Relaxed structures: R-3 MgPdF6(01-12) on Fm-3m RbI(110)

3 cells of MgPdF6(01-12) on 2 of RbI(110), with [01-1-1] along [1-10]; the film is strained by +0.4% and −2.6% in the plane and +0.4% along its normal. The learned potential PET-MAD placed the film on the substrate, for up to three pairs of terminations. DFT then relaxed up to 6 Å on each side of the interface, with the rest of the substrate held and the rest of the film rigid, and the same atoms of each slab alone.

The interface (108 F, 14 I, 18 Mg, 18 Pd and 14 Rb atoms), relaxed in r2SCAN+rVV10:
172
Lattice="5.1726 0 0 0 14.6303 0 0 0 51.84" pbc="T T F"
I 0.001 3.662 6.626
I 0.001 10.977 6.626
Rb 0.002 0 6.701
Rb 0.002 7.315 6.701
I 2.585 0.004 9.141
I 2.585 7.319 9.141
Rb 2.589 3.661 9.151
Rb 2.589 10.976 9.151
Rb 0 0 11.772
I 0 3.658 11.772
Rb 0 7.315 11.772
I 0 10.973 11.772
I 2.586 0 14.359
Rb 2.586 3.658 14.359
I 2.586 7.315 14.359
Rb 2.586 10.973 14.359
Rb 0 0 16.945
I 0 3.658 16.945
Rb 0 7.315 16.945
I 0 10.973 16.945
Rb 2.58 3.664 19.503
I 2.634 7.308 19.495
Rb 2.601 10.964 19.545
I 2.586 0.011 19.61
I 0.003 3.906 21.968
I 0.022 10.872 22.01
Rb 0.1 7.418 22.136
Rb 0.002 14.533 22.278
F 2.575 8.252 23.389
F 2.09 3.388 23.488
F 2.489 13.485 23.601
F 4.239 1.859 24.57
F 1.681 6.129 24.67
F 4.331 6.775 24.715
F 1.743 11.157 24.723
F 1.617 1.195 24.757
F 4.293 11.914 24.756
Pd 2.645 2.769 25.224
Pd 2.696 7.714 25.197
Pd 2.651 12.732 25.34
Mg 0.121 10.347 25.397
Mg 0.144 5.265 25.494
F 3.627 4.37 25.644
F 1.037 8.626 25.59
F 3.673 9.326 25.645
Mg 0.042 0.593 25.694
F 0.943 13.518 25.847
F 1.039 3.608 25.887
F 3.566 14.31 25.949
F 2.885 7.127 27.049
F 3.085 2.153 27.111
F 2.892 11.97 27.111
F 0.325 6.094 27.237
F 0.325 10.974 27.23
F 0.438 1.367 27.336
F 4.831 3.809 28.401
F 2.216 4.559 28.412
F 4.832 8.673 28.391
F 2.215 9.439 28.404
F 4.834 13.572 28.405
F 2.223 14.321 28.448
Mg 3.17 2.901 28.916
Mg 3.164 7.788 28.924
Mg 3.173 12.668 28.95
Pd 0.594 0.498 29.017
Pd 0.584 5.364 28.991
Pd 0.583 10.24 28.984
F 4.119 1.283 29.538
F 1.503 2.068 29.539
F 4.119 6.16 29.538
F 1.503 6.945 29.539
F 4.119 11.037 29.538
F 1.503 11.821 29.539
F 0.807 4.633 30.742
F 0.807 9.51 30.742
F 0.807 14.387 30.742
F 3.367 3.652 30.813
F 3.367 8.529 30.813
F 3.367 13.406 30.813
F 2.671 1.342 32.013
F 0.055 2.128 32.019
F 2.671 6.219 32.013
F 0.055 7.005 32.019
F 2.671 11.095 32.013
F 0.055 11.882 32.019
Mg 1.004 0.486 32.57
Pd 3.589 2.924 32.571
Mg 1.004 5.362 32.57
Pd 3.589 7.8 32.571
Mg 1.004 10.239 32.57
Pd 3.589 12.677 32.571
F 1.952 3.722 33.124
F 4.509 4.506 33.124
F 1.952 8.599 33.124
F 4.509 9.383 33.124
F 1.952 13.475 33.124
F 4.509 14.26 33.124
F 3.813 2.195 34.328
F 3.813 7.072 34.328
F 3.813 11.948 34.328
F 1.2 1.214 34.399
F 1.2 6.09 34.399
F 1.2 10.967 34.399
F 0.504 3.78 35.599
F 3.061 4.566 35.605
F 0.504 8.657 35.599
F 3.061 9.443 35.605
F 0.504 13.534 35.599
F 3.061 14.32 35.605
Pd 1.423 0.485 36.157
Mg 4.01 2.924 36.156
Pd 1.423 5.362 36.157
Mg 4.01 7.801 36.156
Pd 1.423 10.239 36.157
Mg 4.01 12.678 36.156
F 4.958 1.283 36.71
F 2.342 2.068 36.71
F 4.958 6.16 36.71
F 2.342 6.945 36.71
F 4.958 11.037 36.71
F 2.342 11.821 36.71
F 1.647 4.633 37.914
F 1.647 9.51 37.914
F 1.647 14.387 37.914
F 4.206 3.652 37.985
F 4.206 8.529 37.985
F 4.206 13.406 37.985
F 3.51 1.342 39.185
F 0.894 2.128 39.191
F 3.51 6.219 39.185
F 0.894 7.005 39.191
F 3.51 11.095 39.185
F 0.894 11.882 39.191
Pd 4.423 2.922 39.733
Pd 4.423 7.799 39.733
Pd 4.423 12.675 39.733
Mg 1.84 0.499 39.786
Mg 1.84 5.376 39.786
Mg 1.84 10.252 39.786
F 2.791 3.728 40.319
F 0.176 4.486 40.332
F 2.791 8.605 40.319
F 0.176 9.363 40.332
F 2.791 13.482 40.319
F 0.176 14.24 40.332
F 4.651 2.137 41.464
F 4.651 7.014 41.464
F 4.651 11.891 41.464
F 2.047 1.218 41.638
F 2.047 6.095 41.638
F 2.047 10.972 41.638
F 1.313 3.82 42.934
F 3.916 4.553 42.913
F 1.313 8.697 42.934
F 3.916 9.43 42.913
F 1.313 13.574 42.934
F 3.916 14.307 42.913
Mg 4.827 2.86 43.232
Mg 4.827 7.737 43.232
Mg 4.827 12.614 43.232
Pd 2.277 0.512 43.457
Pd 2.277 5.389 43.457
Pd 2.277 10.266 43.457
F 0.654 1.373 44.013
F 3.241 2.08 44.002
F 0.654 6.249 44.013
F 3.241 6.957 44.002
F 0.654 11.126 44.013
F 3.241 11.833 44.002
F 2.493 4.691 45.17
F 2.493 9.568 45.17
F 2.493 14.444 45.17

The strained slab of R-3 MgPdF6(01-12) alone (108 F, 18 Mg and 18 Pd atoms), relaxed in r2SCAN+rVV10:
144
Lattice="5.1726 0 0 0 14.6303 0 0 0 35.84" pbc="T T F"
F 2.515 3.662 7.133
F 2.515 8.539 7.133
F 2.514 13.415 7.133
F 1.777 1.396 8.305
F 4.362 2.106 8.285
F 1.777 6.273 8.305
F 4.362 6.983 8.285
F 1.777 11.15 8.305
F 4.362 11.86 8.286
Pd 2.739 2.963 8.842
Pd 2.739 7.84 8.842
Pd 2.739 12.716 8.843
Mg 0.179 0.605 9.045
Mg 0.179 5.481 9.045
Mg 0.179 10.358 9.045
F 1.099 3.799 9.373
F 3.7 4.535 9.36
F 1.099 8.676 9.373
F 3.7 9.412 9.36
F 1.099 13.552 9.373
F 3.7 14.289 9.36
F 2.98 2.256 10.657
F 2.98 7.133 10.657
F 2.98 12.009 10.657
F 0.374 1.316 10.82
F 0.374 6.193 10.82
F 0.374 11.07 10.82
F 4.848 3.856 11.961
F 2.231 4.615 11.981
F 4.848 8.733 11.961
F 2.231 9.492 11.981
F 4.848 13.609 11.961
F 2.231 14.369 11.981
Mg 3.181 2.961 12.491
Mg 3.181 7.838 12.491
Mg 3.181 12.715 12.491
Pd 0.598 0.543 12.552
Pd 0.598 5.419 12.552
Pd 0.598 10.296 12.552
F 4.129 1.336 13.094
F 1.513 2.12 13.095
F 4.129 6.213 13.094
F 1.513 6.997 13.095
F 4.129 11.089 13.094
F 1.513 11.874 13.095
F 0.818 4.686 14.299
F 0.818 9.562 14.299
F 0.818 14.439 14.299
F 3.377 3.704 14.37
F 3.377 8.581 14.37
F 3.377 13.458 14.37
F 2.681 1.394 15.569
F 0.065 2.18 15.575
F 2.681 6.271 15.569
F 0.065 7.057 15.575
F 2.681 11.148 15.569
F 0.065 11.934 15.575
Mg 1.014 0.538 16.127
Pd 3.6 2.976 16.127
Mg 1.014 5.415 16.127
Pd 3.6 7.853 16.127
Mg 1.014 10.291 16.127
Pd 3.6 12.729 16.127
F 1.962 3.774 16.68
F 4.519 4.559 16.681
F 1.962 8.651 16.68
F 4.519 9.435 16.681
F 1.962 13.528 16.68
F 4.519 14.312 16.681
F 3.824 2.247 17.884
F 3.824 7.124 17.884
F 3.824 12.001 17.884
F 1.21 1.266 17.956
F 1.21 6.143 17.956
F 1.21 11.02 17.956
F 0.514 3.833 19.155
F 3.071 4.619 19.161
F 0.514 8.709 19.155
F 3.071 9.495 19.161
F 0.514 13.586 19.155
F 3.071 14.372 19.161
Pd 1.433 0.537 19.713
Mg 4.02 2.976 19.713
Pd 1.433 5.414 19.713
Mg 4.02 7.853 19.713
Pd 1.433 10.291 19.713
Mg 4.02 12.73 19.713
F 4.968 1.336 20.266
F 2.353 2.12 20.267
F 4.968 6.213 20.266
F 2.353 6.997 20.267
F 4.968 11.089 20.266
F 2.353 11.874 20.267
F 4.216 3.704 21.542
F 1.657 4.686 21.47
F 4.216 8.581 21.542
F 1.657 9.562 21.47
F 4.216 13.458 21.542
F 1.657 14.439 21.47
F 3.52 1.394 22.741
F 0.904 2.18 22.747
F 3.52 6.271 22.741
F 0.904 7.057 22.747
F 3.52 11.148 22.741
F 0.904 11.934 22.747
Mg 1.851 0.551 23.343
Pd 4.434 2.974 23.29
Mg 1.851 5.428 23.343
Pd 4.434 7.851 23.29
Mg 1.851 10.305 23.343
Pd 4.434 12.728 23.29
F 2.802 3.781 23.875
F 0.186 4.539 23.888
F 2.802 8.658 23.875
F 0.186 9.415 23.888
F 2.802 13.534 23.875
F 0.186 14.292 23.888
F 4.661 2.19 25.021
F 4.661 7.066 25.021
F 4.661 11.943 25.021
F 2.057 1.271 25.194
F 2.057 6.147 25.194
F 2.057 11.024 25.194
F 1.323 3.872 26.49
F 3.927 4.606 26.47
F 1.323 8.749 26.49
F 3.927 9.482 26.47
F 1.323 13.626 26.49
F 3.927 14.359 26.47
Mg 4.838 2.913 26.788
Mg 4.838 7.789 26.788
Mg 4.838 12.666 26.788
Pd 2.287 0.565 27.013
Pd 2.287 5.441 27.013
Pd 2.287 10.318 27.013
F 0.664 1.425 27.57
F 3.251 2.132 27.559
F 0.664 6.302 27.57
F 3.251 7.009 27.559
F 0.664 11.178 27.57
F 3.251 11.886 27.559
F 2.503 4.743 28.726
F 2.503 9.62 28.726
F 2.503 14.497 28.726
